Relaxed structures from a DFT study of an O vacancy near the interface of SiO2 on the polar faces of 4H-SiC

They can include metastable forms and reference structures, such as a clean host or a free molecule. Learned potentials proposed many of the starting structures, and made any amorphous part.

A reaction's end (C91H9O62Si120, charge +1), relaxed in r2SCAN:
282
Lattice="11.0972 0 0 -0.4268 11.089 0 -0.8096 0.6209 25.9901" pbc="T T T"
C 4.054 4.638 0.499
C 4.932 1.637 0.646
C 3.163 7.632 0.62
C 7.954 1.047 0.739
C 0.966 5.307 0.726
C 6.15 6.868 0.697
C 8.267 9.039 0.69
C 10.845 0.123 0.754
C 1.881 2.389 0.76
C 10.008 3.057 0.78
C 7.028 3.897 0.778
C 9.179 6.076 0.811
C 0.178 8.298 0.801
C 5.301 9.823 0.779
C 2.312 10.568 0.754
Si 3.623 2.902 1.231
Si 2.749 5.859 1.165
Si 6.592 2.182 1.35
Si 5.732 5.136 1.291
Si 7.847 7.331 1.344
Si 4.871 8.092 1.328
Si 1.891 8.827 1.339
Si 7.028 10.329 1.271
Si 1.454 0.669 1.376
Si 0.6 3.585 1.382
Si 8.733 4.326 1.387
Si -0.23 6.593 1.433
Si 9.977 9.51 1.368
Si 4.03 11.049 1.36
Si 9.628 1.373 1.493
C 2.749 5.852 3.127
C 6.592 2.16 3.241
C 3.619 2.906 3.165
C 5.725 5.12 3.197
C 7.872 7.33 3.233
C 4.875 8.081 3.218
C 1.903 8.815 3.233
C 7.031 10.321 3.195
C 4.032 11.044 3.244
C 1.465 0.677 3.262
C 9.599 1.397 3.333
C 0.616 3.618 3.265
C 8.733 4.366 3.265
C -0.224 6.581 3.29
C 9.996 9.532 3.257
Si 5.308 3.396 3.845
Si 2.339 4.134 3.821
Si 4.447 6.351 3.824
Si 6.589 8.581 3.837
Si 6.168 0.438 3.864
Si 3.182 1.187 3.857
Si 0.208 1.904 3.922
Si 8.296 2.642 3.892
Si 10.443 4.853 3.893
Si 7.436 5.605 3.854
Si 1.495 7.082 3.851
Si 9.579 7.815 3.887
Si 3.604 9.316 3.866
Si 0.616 10.035 3.88
Si 8.723 10.76 3.899
C 2.344 4.136 5.741
C 4.455 6.355 5.737
C 6.59 8.578 5.744
C 6.17 0.429 5.764
C 3.184 1.184 5.768
C 0.2 1.907 5.804
C 8.297 2.643 5.78
C 5.314 3.392 5.754
C 10.443 4.861 5.778
C 7.442 5.608 5.754
C 1.494 7.086 5.754
C 9.584 7.82 5.776
C 3.608 9.316 5.768
C 0.62 10.041 5.782
C 8.723 10.767 5.787
Si 1.482 0.679 6.411
Si 9.578 1.407 6.395
Si 6.586 2.149 6.387
Si 3.614 2.904 6.393
Si 0.64 3.639 6.386
Si 8.727 4.373 6.38
Si 5.731 5.123 6.368
Si 2.764 5.856 6.385
Si -0.216 6.591 6.375
Si 7.865 7.341 6.369
Si 4.886 8.08 6.378
Si 1.908 8.812 6.396
Si 10.009 9.544 6.405
Si 7.015 10.29 6.404
Si 4.038 11.038 6.399
C 1.484 0.685 8.31
C 9.578 1.406 8.276
C 6.584 2.141 8.282
C 3.619 2.899 8.304
C 0.647 3.642 8.272
C 8.732 4.372 8.266
C 5.731 5.126 8.262
C 2.763 5.857 8.291
C -0.211 6.598 8.258
C 7.864 7.351 8.255
C 4.89 8.082 8.284
C 1.91 8.816 8.295
C 10.011 9.552 8.298
C 7.015 10.297 8.307
C 4.039 11.038 8.307
Si 9.165 6.131 8.837
Si 7.876 0.933 8.936
Si 1.915 2.417 8.936
Si 10.042 3.122 8.862
Si 6.995 3.871 8.857
Si 4.037 4.624 8.926
Si 1.055 5.363 8.915
Si 6.167 6.848 8.9
Si 3.191 7.583 8.925
Si 0.2 8.319 8.911
Si 8.296 9.066 8.922
Si 5.312 9.803 8.942
Si 2.339 10.54 8.936
Si -0.66 11.282 8.921
Si 4.888 1.666 8.959
C 10.055 3.111 10.73
C 6.988 3.859 10.722
C 9.164 6.137 10.692
C 4.043 4.628 10.846
C 1.055 5.36 10.83
C 6.169 6.847 10.808
C 3.196 7.587 10.839
C 0.197 8.317 10.807
C 8.293 9.07 10.831
C 2.343 10.546 10.839
C -0.661 11.293 10.82
C 7.881 0.939 10.866
C 4.889 1.668 10.913
C 1.916 2.428 10.855
C 5.314 9.807 10.862
Si 8.739 4.372 11.121
Si 1.48 0.693 11.431
Si 5.776 5.111 11.401
Si -0.253 6.581 11.404
Si 7.887 7.319 11.403
Si 1.901 8.819 11.435
Si 10.017 9.563 11.415
Si 9.595 1.442 11.473
Si 6.614 2.171 11.494
Si 3.608 2.921 11.514
Si 0.607 3.641 11.465
Si 2.763 5.864 11.461
Si 4.904 8.081 11.478
Si 7.015 10.304 11.494
Si 4.039 11.018 11.535
C 8.745 4.356 12.849
C 1.483 0.699 13.292
C 5.823 5.105 13.308
C -0.278 6.553 13.307
C 7.91 7.289 13.303
C 1.882 8.817 13.313
C 10.022 9.579 13.289
C 0.57 3.643 13.422
C 2.782 5.878 13.375
C 4.924 8.078 13.426
C 7.018 10.302 13.408
C 9.591 1.468 13.461
C 6.636 2.192 13.489
C 3.595 2.946 13.525
C 4.034 11.003 13.5
Si 7.66 5.468 13.822
Si 8.39 2.904 13.918
Si 5.359 3.439 13.926
Si 10.211 4.819 13.865
Si 4.542 6.331 13.911
Si 1.419 7.096 13.91
Si 9.608 7.833 13.862
Si 0.621 10.064 13.91
Si 3.155 1.161 14.009
Si 0.23 1.894 14.013
Si 6.674 8.533 13.996
Si 8.74 10.791 13.968
Si 2.238 4.22 14.059
Si 3.552 9.229 14.062
Si 6.176 0.44 14.182
C 8.747 4.446 15.176
H 1.253 7.166 15.354
O 4.781 6.206 15.549
O 9.565 7.952 15.494
O 2.934 1.059 15.637
O 7.013 8.538 15.63
O 0.667 10.23 15.558
O 8.739 10.526 15.603
O 0.416 1.681 15.677
O 5.663 3.729 15.72
O 1.966 4.487 15.673
O 3.326 8.954 15.68
H 6.312 3.137 16.18
Si 8.514 9.004 16.156
Si 1.506 0.563 16.255
H 8.753 4.503 16.261
Si 5.164 5.109 16.635
Si 6.16 0.65 16.792
H 10.322 1.716 17.004
O 7.351 1.784 17.082
Si 2.342 5.142 17.109
O 2.38 6.753 17.101
Si 3.042 8.238 17.124
O 3.855 4.618 17.399
O 4.876 1.401 17.519
O 6.006 10.329 17.575
O 6.25 5.452 17.742
O 8.8 8.949 17.719
O 9.894 1.473 17.839
O 4.51 8.089 17.778
O 1.615 0.427 17.854
O 2.078 9.117 18.069
Si 8.487 2.104 18.254
O 1.476 4.558 18.332
O 8.598 3.728 18.396
Si 5.572 9.052 18.515
O 8.894 6.422 18.633
Si 4.593 2.158 18.947
Si 8.392 7.943 18.915
O 6.781 8.087 18.974
Si 1.451 10.324 18.952
O 5.589 3.403 19.148
O 3.057 2.615 19.15
Si 5.906 4.976 19.315
Si 8.702 5.004 19.407
O 8.056 1.394 19.646
Si 1.915 3.649 19.625
O 0.042 9.985 19.644
O 4.881 9.607 19.845
H 4.817 5.749 19.899
O 4.997 1.142 20.115
O 0.596 2.874 20.158
O 7.266 5.133 20.165
O 2.498 10.672 20.154
O 9.066 8.474 20.267
O 9.876 4.764 20.471
Si 4.07 10.777 20.584
Si 10.06 9.635 20.798
O 2.439 4.599 20.858
Si 8.604 1.121 21.157
Si -0.49 3.509 21.203
O 9.154 10.915 21.203
O 9.502 2.409 21.587
O 1.044 6.658 21.738
O 7.309 0.945 22.128
O -0.247 9.005 22.064
O 4.519 10.693 22.131
Si 1.634 5.199 22.151
O 0.387 4.158 22.422
Si 0.199 7.615 22.744
Si 5.609 11.522 23.02
O 9.97 6.775 23.191
O 2.505 5.444 23.494
O 5.198 1.548 23.805
O 1.159 7.905 24.021
O 8.818 4.467 24.098
O 4.152 3.702 24.233
O 6.161 10.643 24.242
O 9.74 2.041 24.288
O 5.053 6.006 24.295
O 3.937 8.21 24.264
O 6.675 8.243 24.281
O 2.37 10.127 24.325
O 8.705 10.384 24.323
O -0.008 11.261 24.324
O 2.617 1.601 24.369
Si 9.585 5.878 24.473
Si 3.669 5.168 24.599
Si 4.08 2.203 24.748
Si 5.311 7.522 24.818
Si 2.437 8.572 24.758
Si 7.31 9.677 24.82
Si 1.491 11.335 24.901
Si 9.622 11.641 24.875
Si 8.785 3.127 25.041
O 7.433 2.144 25.327
O -0.097 5.668 25.285
O 8.552 6.777 25.353
H 0.99 3.022 25.655
H 6.248 4.503 25.673
H -0.65 8.87 25.695
H 4.461 10.457 25.675

A reaction's end (C91H9O62Si120, charge +1), relaxed in r2SCAN:
282
Lattice="11.0972 0 0 -0.4268 11.089 0 -0.8096 0.6209 25.9901" pbc="T T T"
C 4.055 4.635 0.495
C 4.932 1.633 0.645
C 3.165 7.631 0.62
C 7.954 1.045 0.738
C 0.967 5.305 0.726
C 6.152 6.866 0.697
C 8.269 9.035 0.696
C 10.845 0.121 0.756
C 1.881 2.387 0.76
C 10.007 3.055 0.779
C 7.028 3.895 0.778
C 9.18 6.073 0.811
C 0.179 8.296 0.801
C 5.3 9.821 0.781
C 2.312 10.566 0.755
Si 3.623 2.9 1.23
Si 2.75 5.857 1.164
Si 5.732 5.134 1.291
Si 7.849 7.327 1.348
Si 4.872 8.09 1.33
Si 1.892 8.825 1.34
Si 7.028 10.327 1.272
Si 1.454 0.667 1.377
Si 6.591 2.181 1.35
Si 0.6 3.583 1.382
Si 8.733 4.324 1.388
Si -0.229 6.592 1.433
Si 9.978 9.508 1.372
Si 4.03 11.046 1.362
Si 9.628 1.371 1.494
C 2.749 5.852 3.125
C 6.591 2.16 3.24
C 3.619 2.906 3.163
C 5.725 5.12 3.196
C 7.873 7.329 3.234
C 4.875 8.081 3.218
C 1.903 8.815 3.233
C 7.031 10.321 3.195
C 4.032 11.044 3.244
C 1.465 0.677 3.261
C 9.599 1.397 3.332
C 0.616 3.618 3.264
C 8.733 4.366 3.264
C -0.223 6.581 3.29
C 9.997 9.532 3.258
Si 5.308 3.397 3.845
Si 2.339 4.135 3.82
Si 4.447 6.351 3.824
Si 6.589 8.581 3.838
Si 6.168 0.439 3.864
Si 3.182 1.188 3.858
Si 0.207 1.905 3.922
Si 8.296 2.643 3.892
Si 10.443 4.854 3.893
Si 7.436 5.605 3.855
Si 1.495 7.082 3.851
Si 9.579 7.815 3.888
Si 3.604 9.316 3.867
Si 0.616 10.036 3.881
Si 8.724 10.761 3.9
C 2.344 4.138 5.739
C 4.455 6.358 5.736
C 6.59 8.58 5.744
C 6.17 0.431 5.763
C 3.184 1.186 5.767
C 0.2 1.909 5.802
C 8.296 2.646 5.779
C 5.313 3.395 5.752
C 10.442 4.863 5.777
C 7.442 5.611 5.753
C 1.494 7.088 5.753
C 9.584 7.822 5.776
C 3.607 9.318 5.768
C 0.62 10.043 5.782
C 8.723 10.769 5.787
Si 1.482 0.682 6.41
Si 9.578 1.41 6.394
Si 6.586 2.153 6.386
Si 3.614 2.907 6.392
Si 0.64 3.642 6.385
Si 8.727 4.376 6.379
Si 5.731 5.126 6.367
Si 2.764 5.859 6.385
Si -0.217 6.593 6.376
Si 7.865 7.344 6.37
Si 4.885 8.083 6.378
Si 1.908 8.814 6.395
Si 10.009 9.546 6.406
Si 7.015 10.293 6.404
Si 4.037 11.041 6.398
C 1.483 0.688 8.308
C 9.577 1.411 8.274
C 6.583 2.146 8.279
C 3.617 2.904 8.3
C 0.646 3.646 8.268
C 8.731 4.378 8.264
C 5.73 5.131 8.259
C 2.763 5.862 8.29
C -0.212 6.602 8.258
C 7.864 7.355 8.254
C 4.89 8.087 8.283
C 1.91 8.819 8.295
C 10.011 9.556 8.299
C 7.015 10.302 8.306
C 4.038 11.041 8.305
Si 9.163 6.136 8.838
Si 7.875 0.94 8.934
Si 1.913 2.421 8.934
Si 10.04 3.128 8.861
Si 6.994 3.877 8.856
Si 4.036 4.629 8.927
Si 1.056 5.366 8.914
Si 6.166 6.852 8.9
Si 3.191 7.587 8.925
Si 0.201 8.323 8.911
Si 8.296 9.07 8.922
Si 5.312 9.808 8.94
Si 2.338 10.545 8.935
Si -0.661 11.288 8.921
Si 4.887 1.671 8.957
C 10.052 3.12 10.728
C 6.985 3.868 10.717
C 9.162 6.145 10.694
C 1.912 2.433 10.846
C 4.042 4.633 10.841
C 1.056 5.365 10.827
C 6.169 6.854 10.807
C 3.197 7.593 10.839
C 0.199 8.322 10.808
C 8.293 9.077 10.834
C 2.341 10.552 10.838
C -0.662 11.3 10.82
C 7.88 0.95 10.862
C 4.887 1.674 10.904
C 5.315 9.813 10.862
Si 8.733 4.378 11.122
Si 1.479 0.702 11.428
Si 5.773 5.116 11.408
Si -0.251 6.583 11.398
Si 7.883 7.326 11.405
Si 1.904 8.825 11.436
Si 10.02 9.57 11.411
Si 9.593 1.453 11.471
Si 6.608 2.186 11.493
Si 3.604 2.926 11.515
Si 0.606 3.645 11.463
Si 2.766 5.866 11.462
Si 4.905 8.086 11.477
Si 7.017 10.317 11.484
Si 4.037 11.028 11.527
C 8.739 4.365 12.85
C 1.481 0.705 13.292
C 5.817 5.113 13.298
C -0.276 6.554 13.298
C 7.907 7.3 13.32
C 1.888 8.822 13.319
C 10.027 9.583 13.289
C 0.566 3.651 13.42
C 2.784 5.884 13.373
C 4.926 8.088 13.433
C 7.023 10.321 13.412
C 9.59 1.482 13.461
C 6.624 2.214 13.461
C 3.585 2.948 13.483
C 4.032 11.012 13.497
Si 7.641 5.462 13.829
Si 9.617 7.832 13.842
Si 8.368 2.915 13.923
Si 10.203 4.821 13.866
Si 4.548 6.33 13.931
Si 1.422 7.094 13.903
Si 0.63 10.073 13.907
Si 3.155 1.184 13.996
Si 0.23 1.905 14.014
Si 5.34 3.457 13.995
Si 2.246 4.216 14.046
Si 6.672 8.553 13.967
Si 8.754 10.808 13.956
Si 6.17 0.488 14.128
Si 3.556 9.236 14.067
C 8.737 4.447 15.177
H 1.241 7.172 15.345
O 9.584 7.93 15.487
O 2.956 1.07 15.634
O 5.48 3.665 15.64
O 4.772 6.225 15.565
O 0.684 10.236 15.558
O 8.788 10.535 15.599
O 0.428 1.686 15.68
O 1.986 4.469 15.664
O 7.026 8.628 15.655
O 3.368 8.948 15.701
Si 8.608 9.02 16.149
Si 1.527 0.574 16.25
H 8.725 4.493 16.262
Si 5.159 4.984 16.537
H 6.301 9.554 16.504
Si 6.144 0.762 16.715
O 7.445 1.617 17.141
H 10.387 1.728 17.084
Si 2.351 5.129 17.1
O 2.334 6.744 17.081
Si 3 8.213 17.12
O 5.945 10.145 17.296
O 3.857 4.648 17.429
O 6.257 5.395 17.642
O 4.91 1.268 17.655
O 8.806 8.952 17.72
O 1.637 0.428 17.851
O 9.964 1.46 17.913
O 4.429 8.055 17.884
O 2.024 9.097 18.045
Si 8.53 2.058 18.293
O 1.453 4.561 18.315
O 8.612 3.686 18.409
Si 5.541 8.987 18.537
O 8.915 6.412 18.618
Si 8.413 7.924 18.91
O 6.787 8.071 18.944
Si 1.452 10.317 18.942
Si 4.578 2.175 18.994
O 3.032 2.62 19.106
O 5.593 3.397 19.127
Si 5.9 4.982 19.211
Si 8.693 4.985 19.391
Si 1.898 3.656 19.603
O 8.072 1.357 19.682
O 5.027 9.844 19.749
O 0.048 10.004 19.657
H 4.821 5.769 19.797
O 0.583 2.883 20.149
O 7.242 5.156 20.099
O 2.54 10.612 20.13
O 4.898 1.262 20.274
O 9.064 8.481 20.258
O 9.846 4.76 20.484
Si 4.08 10.834 20.607
O 2.438 4.591 20.841
Si 10.069 9.632 20.809
Si 8.617 1.108 21.195
Si -0.497 3.511 21.204
O 9.168 10.901 21.244
O 9.511 2.401 21.607
O 1.055 6.65 21.735
Si 1.643 5.187 22.142
O -0.235 8.987 22.06
O 4.555 10.63 22.133
O 7.317 0.929 22.157
O 0.389 4.157 22.418
Si 0.21 7.599 22.747
Si 5.613 11.499 23.036
O 9.976 6.766 23.19
O 2.516 5.426 23.484
O 5.173 1.518 23.792
O 1.17 7.895 24.02
O 8.819 4.463 24.097
O 4.172 3.695 24.236
O 9.736 2.034 24.292
O 5.055 6.006 24.293
O 3.942 8.213 24.264
O 6.679 8.24 24.28
O 2.367 10.127 24.322
O 8.705 10.379 24.326
O 6.16 10.638 24.269
O -0.01 11.256 24.324
O 2.608 1.605 24.371
Si 9.587 5.873 24.474
Si 3.676 5.16 24.597
Si 4.077 2.196 24.748
Si 5.314 7.52 24.82
Si 2.442 8.572 24.76
Si 7.315 9.669 24.831
Si 1.488 11.334 24.902
Si 9.621 11.637 24.88
Si 8.782 3.124 25.042
O 7.425 2.146 25.325
O -0.094 5.664 25.285
O 8.555 6.774 25.352
H 0.989 3.02 25.655
H 6.248 4.501 25.673
H -0.65 8.87 25.695
H 4.46 10.455 25.678

A reaction's end (C91H9O62Si120, charge +1), relaxed in r2SCAN:
282
Lattice="11.0972 0 0 -0.4268 11.089 0 -0.8096 0.6209 25.9901" pbc="T T T"
C 4.056 4.636 0.5
C 4.932 1.635 0.645
C 3.166 7.63 0.621
C 7.955 1.045 0.737
C 0.968 5.305 0.726
C 6.153 6.866 0.697
C 8.269 9.036 0.691
C 10.846 0.121 0.753
C 1.883 2.387 0.759
C 10.009 3.055 0.778
C 7.029 3.895 0.777
C 9.18 6.073 0.811
C 0.179 8.295 0.799
C 5.302 9.82 0.778
C 2.314 10.566 0.753
Si 3.624 2.9 1.232
Si 2.751 5.857 1.166
Si 6.593 2.18 1.349
Si 5.734 5.134 1.292
Si 7.849 7.328 1.346
Si 4.873 8.09 1.33
Si 1.892 8.824 1.34
Si 7.029 10.327 1.271
Si 1.455 0.667 1.376
Si 0.602 3.583 1.382
Si 8.734 4.323 1.388
Si -0.228 6.591 1.433
Si 9.979 9.507 1.369
Si 4.03 11.046 1.36
Si 9.629 1.371 1.493
C 2.749 5.85 3.126
C 6.592 2.158 3.239
C 3.619 2.904 3.164
C 5.726 5.118 3.196
C 7.873 7.327 3.232
C 4.876 8.079 3.217
C 1.903 8.812 3.232
C 7.032 10.318 3.193
C 4.033 11.042 3.242
C 1.466 0.675 3.26
C 9.6 1.395 3.33
C 0.616 3.615 3.263
C 8.734 4.363 3.263
C -0.223 6.579 3.289
C 9.997 9.529 3.256
Si 5.308 3.394 3.845
Si 2.34 4.132 3.821
Si 4.447 6.348 3.824
Si 6.59 8.578 3.837
Si 6.169 0.436 3.863
Si 3.183 1.185 3.857
Si 0.208 1.902 3.921
Si 8.297 2.64 3.892
Si 10.443 4.851 3.892
Si 7.437 5.602 3.854
Si 1.496 7.079 3.851
Si 9.58 7.812 3.887
Si 3.605 9.314 3.866
Si 0.617 10.033 3.88
Si 8.724 10.758 3.899
C 2.344 4.134 5.739
C 4.455 6.353 5.735
C 6.59 8.575 5.742
C 6.169 0.427 5.762
C 3.184 1.181 5.766
C 0.2 1.905 5.801
C 8.296 2.641 5.777
C 5.313 3.39 5.751
C 10.442 4.858 5.776
C 7.442 5.606 5.752
C 1.494 7.083 5.752
C 9.584 7.817 5.774
C 3.607 9.314 5.766
C 0.62 10.039 5.78
C 8.723 10.764 5.785
Si 1.482 0.677 6.409
Si 9.578 1.405 6.393
Si 6.586 2.147 6.386
Si 3.614 2.902 6.392
Si 0.64 3.637 6.385
Si 8.727 4.371 6.379
Si 5.731 5.12 6.367
Si 2.763 5.854 6.385
Si -0.217 6.589 6.375
Si 7.865 7.339 6.369
Si 4.885 8.078 6.377
Si 1.907 8.809 6.395
Si 10.009 9.542 6.404
Si 7.015 10.288 6.402
Si 4.037 11.036 6.397
C 1.483 0.682 8.307
C 9.577 1.404 8.273
C 6.583 2.139 8.278
C 3.617 2.897 8.3
C 0.646 3.64 8.269
C 8.73 4.37 8.264
C 5.73 5.123 8.259
C 2.762 5.855 8.289
C -0.212 6.596 8.256
C 7.863 7.348 8.252
C 4.889 8.079 8.28
C 1.909 8.813 8.293
C 10.01 9.549 8.296
C 7.014 10.295 8.303
C 4.037 11.035 8.304
Si 9.163 6.128 8.837
Si 7.874 0.931 8.933
Si 1.913 2.415 8.935
Si 10.04 3.12 8.86
Si 6.993 3.869 8.855
Si 4.036 4.622 8.927
Si 1.054 5.36 8.915
Si 6.166 6.845 8.899
Si 3.19 7.58 8.924
Si 0.199 8.316 8.909
Si 8.295 9.063 8.92
Si 5.31 9.8 8.938
Si 2.337 10.538 8.933
Si -0.662 11.28 8.919
Si 4.886 1.665 8.956
C 10.052 3.11 10.727
C 6.985 3.857 10.718
C 9.162 6.135 10.691
C 4.041 4.625 10.842
C 1.053 5.358 10.828
C 6.168 6.844 10.804
C 3.195 7.584 10.836
C 0.195 8.314 10.806
C 8.291 9.067 10.828
C 2.339 10.544 10.835
C -0.663 11.291 10.817
C 7.879 0.937 10.86
C 4.886 1.666 10.905
C 1.914 2.426 10.85
C 5.312 9.803 10.857
Si 8.735 4.37 11.119
Si 1.477 0.693 11.427
Si 5.773 5.107 11.406
Si -0.255 6.578 11.403
Si 7.883 7.316 11.403
Si 1.899 8.816 11.432
Si 10.015 9.561 11.411
Si 9.593 1.441 11.466
Si 6.609 2.171 11.491
Si 3.607 2.92 11.52
Si 0.607 3.638 11.464
Si 2.763 5.86 11.461
Si 4.903 8.076 11.476
Si 7.013 10.302 11.482
Si 4.036 11.018 11.522
C 8.742 4.356 12.847
C 1.479 0.696 13.29
C 5.819 5.1 13.298
C -0.28 6.55 13.307
C 7.906 7.287 13.304
C 1.88 8.814 13.311
C 10.019 9.577 13.286
C 0.568 3.642 13.423
C 2.781 5.875 13.37
C 4.921 8.075 13.425
C 7.015 10.299 13.401
C 9.589 1.468 13.455
C 6.628 2.192 13.472
C 3.593 2.942 13.504
C 4.028 11.003 13.488
Si 7.644 5.462 13.819
Si 8.377 2.9 13.905
Si 10.207 4.815 13.863
Si 4.545 6.321 13.92
Si 1.421 7.089 13.907
Si 9.605 7.83 13.858
Si 0.62 10.061 13.905
Si 3.153 1.171 13.994
Si 0.228 1.894 14.008
Si 5.357 3.444 14
Si 6.668 8.529 13.994
Si 8.739 10.793 13.957
Si 6.171 0.448 14.12
Si 2.246 4.214 14.053
Si 3.551 9.226 14.053
C 8.74 4.44 15.172
H 1.255 7.164 15.353
O 9.563 7.959 15.492
O 2.942 1.052 15.629
O 4.766 6.2 15.554
O 7.01 8.555 15.63
O 0.667 10.225 15.555
O 8.732 10.54 15.596
O 0.414 1.674 15.68
O 5.586 3.663 15.66
O 1.982 4.484 15.67
O 3.331 8.974 15.677
Si 8.515 9.015 16.146
Si 1.516 0.556 16.246
H 8.746 4.513 16.257
Si 5.176 4.988 16.537
Si 6.052 0.611 16.747
H 6.999 2.695 16.742
H 10.343 1.672 16.971
O 7.344 1.858 17.129
Si 2.377 5.141 17.101
O 2.4 6.755 17.099
Si 3.051 8.239 17.113
O 3.875 4.608 17.409
O 4.858 1.392 17.544
O 6.036 10.365 17.579
O 6.276 5.371 17.651
O 8.812 8.971 17.71
O 9.89 1.413 17.796
O 4.521 8.129 17.771
O 1.198 11.514 17.847
O 2.078 9.11 18.062
Si 8.588 2.124 18.339
O 1.487 4.574 18.324
O 8.681 3.731 18.432
Si 5.59 9.066 18.512
O 8.922 6.443 18.637
Si 8.409 7.965 18.905
Si 1.462 10.32 18.944
Si 4.576 2.17 18.969
O 6.797 8.094 18.954
O 3.039 2.615 19.171
O 5.596 3.393 19.152
Si 5.898 4.983 19.224
Si 8.707 5.043 19.429
Si 1.906 3.672 19.621
O 0.052 10.001 19.649
O 8.091 1.377 19.665
H 4.814 5.777 19.79
O 4.921 9.634 19.846
O 4.992 1.155 20.135
O 0.564 2.919 20.143
O 7.243 5.152 20.11
O 2.515 10.66 20.145
O 9.068 8.501 20.263
O 9.845 4.802 20.529
Si 4.08 10.78 20.59
Si 10.077 9.642 20.806
O 2.439 4.603 20.861
Si 8.622 1.119 21.2
Si -0.496 3.539 21.224
O 9.181 10.925 21.233
O 9.502 2.425 21.596
O 1.047 6.659 21.741
O 7.312 0.943 22.139
O -0.236 9.003 22.066
O 4.525 10.687 22.137
Si 1.645 5.205 22.159
O 0.398 4.163 22.438
Si 0.203 7.612 22.751
Si 5.608 11.519 23.032
O 9.971 6.776 23.192
O 2.515 5.453 23.497
O 5.197 1.547 23.807
O 1.162 7.901 24.026
O 8.825 4.463 24.093
O 4.149 3.7 24.231
O 6.163 10.641 24.25
O 9.739 2.035 24.285
O 5.06 6.003 24.297
O 3.94 8.206 24.264
O 6.678 8.242 24.279
O 2.371 10.124 24.323
O 8.706 10.382 24.322
O -0.006 11.258 24.322
O 2.617 1.597 24.367
Si 9.586 5.876 24.474
Si 3.675 5.167 24.605
Si 4.078 2.203 24.75
Si 5.315 7.519 24.82
Si 2.441 8.57 24.761
Si 7.313 9.673 24.825
Si 1.492 11.331 24.901
Si 9.624 11.637 24.878
Si 8.787 3.124 25.041
O 7.434 2.143 25.324
O -0.095 5.667 25.284
O 8.55 6.771 25.352
H 0.992 3.02 25.653
H 6.25 4.502 25.672
H -0.649 8.868 25.694
H 4.461 10.454 25.675
